Relaxed structures from a DFT study of CHF3 adsorbed on Si(110), with one H on each top Si atom

They can include metastable forms and reference structures, such as a clean host or a free molecule. Learned potentials proposed many of the starting structures, and made any amorphous part.

A slab (CF3H25Si60), relaxed in r2SCAN+rVV10 with the first 24 atoms held:
89
Lattice="11.531 0 0 0 10.8715 0 0 0 27" pbc="T T F"
H 0 0.874 5
H 3.844 0.874 5
H 7.687 0.874 5
H 1.922 3.203 5
H 5.766 3.203 5
H 9.609 3.203 5
H 0 6.309 5
H 3.844 6.309 5
H 7.687 6.309 5
H 1.922 8.639 5
H 5.766 8.639 5
H 9.609 8.639 5
Si 0 0 6.214
Si 3.844 0 6.214
Si 7.687 0 6.214
Si 1.922 4.077 6.214
Si 5.766 4.077 6.214
Si 9.609 4.077 6.214
Si 0 5.436 6.214
Si 3.844 5.436 6.214
Si 7.687 5.436 6.214
Si 1.922 9.513 6.214
Si 5.766 9.513 6.214
Si 9.609 9.513 6.214
Si 0 1.359 8.129
Si 3.844 1.359 8.129
Si 7.688 1.359 8.129
Si 1.922 2.717 8.128
Si 5.766 2.718 8.129
Si 9.61 2.717 8.128
Si 0 6.795 8.129
Si 3.844 6.795 8.128
Si 7.688 6.795 8.127
Si 1.922 8.154 8.129
Si 5.766 8.154 8.128
Si 9.609 8.154 8.129
Si 0 0 10.048
Si 3.845 0.001 10.049
Si 7.687 0.002 10.049
Si 1.922 4.076 10.048
Si 5.766 4.076 10.048
Si 9.61 4.076 10.048
Si 0 5.435 10.048
Si 3.844 5.434 10.045
Si 7.688 5.435 10.045
Si 1.922 9.514 10.048
Si 5.766 9.513 10.047
Si 9.609 9.513 10.049
Si 0 1.357 11.969
Si 3.846 1.362 11.969
Si 7.686 1.361 11.97
Si 1.921 2.717 11.968
Si 5.766 2.725 11.974
Si 9.61 2.718 11.969
Si 0 6.794 11.968
Si 3.844 6.793 11.963
Si 7.689 6.792 11.964
Si 1.922 8.153 11.967
Si 5.767 8.15 11.963
Si 9.609 8.153 11.968
Si 1.92 4.084 13.878
Si 5.769 4.09 13.89
Si 9.609 4.085 13.88
Si 0 5.428 13.879
Si 3.842 5.425 13.871
Si 7.691 5.432 13.879
Si 1.923 9.52 13.877
Si 5.767 9.522 13.871
Si 9.609 9.517 13.881
Si -0.001 10.861 13.88
Si 3.844 10.863 13.878
Si 7.689 10.863 13.88
H 0.001 0.863 15.093
H 3.847 0.861 15.094
H 7.684 0.862 15.095
H 1.924 3.211 15.092
H 5.766 3.208 15.096
H 9.609 3.212 15.093
H 0.002 6.302 15.092
H 3.82 6.314 15.074
H 7.705 6.322 15.077
H 1.927 8.647 15.091
H 5.768 8.645 15.084
H 9.607 8.644 15.094
H 4.947 7.26 16.96
F 5.809 5.458 17.111
C 5.662 6.709 17.574
F 6.86 7.306 17.553
F 5.248 6.639 18.843

A slab (CF3H25Si60), relaxed in r2SCAN+rVV10 with the first 24 atoms held:
89
Lattice="11.531 0 0 0 10.8715 0 0 0 27" pbc="T T F"
H 0 0.874 5
H 3.844 0.874 5
H 7.687 0.874 5
H 1.922 3.203 5
H 5.766 3.203 5
H 9.609 3.203 5
H 0 6.309 5
H 3.844 6.309 5
H 7.687 6.309 5
H 1.922 8.639 5
H 5.766 8.639 5
H 9.609 8.639 5
Si 0 0 6.214
Si 3.844 0 6.214
Si 7.687 0 6.214
Si 1.922 4.077 6.214
Si 5.766 4.077 6.214
Si 9.609 4.077 6.214
Si 0 5.436 6.214
Si 3.844 5.436 6.214
Si 7.687 5.436 6.214
Si 1.922 9.513 6.214
Si 5.766 9.513 6.214
Si 9.609 9.513 6.214
Si 0 1.359 8.129
Si 3.844 1.359 8.129
Si 7.687 1.359 8.129
Si 1.922 2.718 8.129
Si 5.765 2.718 8.129
Si 9.609 2.717 8.127
Si 0 6.796 8.127
Si 3.844 6.795 8.129
Si 7.687 6.796 8.127
Si 1.922 8.155 8.129
Si 5.765 8.155 8.129
Si 9.609 8.154 8.129
Si 0 0.001 10.049
Si 3.844 0.002 10.049
Si 7.687 0.001 10.049
Si 1.922 4.076 10.049
Si 5.765 4.076 10.049
Si 9.609 4.077 10.044
Si 0 5.435 10.044
Si 3.844 5.436 10.048
Si 7.687 5.435 10.044
Si 1.922 9.514 10.048
Si 5.765 9.514 10.049
Si 9.609 9.514 10.048
Si -0.001 1.36 11.97
Si 3.843 1.36 11.97
Si 7.688 1.36 11.97
Si 1.921 2.72 11.971
Si 5.765 2.72 11.971
Si 9.609 2.721 11.964
Si 0 6.794 11.962
Si 3.843 6.794 11.969
Si 7.687 6.794 11.962
Si 1.922 8.154 11.968
Si 5.765 8.154 11.968
Si 9.609 8.152 11.966
Si 1.922 4.085 13.885
Si 5.764 4.085 13.884
Si 9.609 4.085 13.878
Si 0.001 5.428 13.873
Si 3.843 5.429 13.882
Si 7.685 5.428 13.872
Si 1.921 9.521 13.879
Si 5.766 9.521 13.879
Si 9.609 9.521 13.875
Si 0 10.864 13.88
Si 3.844 10.863 13.88
Si 7.687 10.864 13.88
H 3.844 0.864 15.093
H 7.69 0.865 15.094
H 11.528 0.865 15.094
H 1.917 3.212 15.098
H 5.77 3.213 15.097
H 9.608 3.203 15.082
H 0.006 6.321 15.072
H 3.843 6.305 15.094
H 7.679 6.322 15.071
H 1.92 8.646 15.092
H 5.767 8.646 15.092
H 9.609 8.645 15.09
H 9.591 6.283 16.675
F 8.512 4.752 17.389
F 10.683 4.762 17.39
C 9.594 5.539 17.474
F 9.591 6.13 18.673
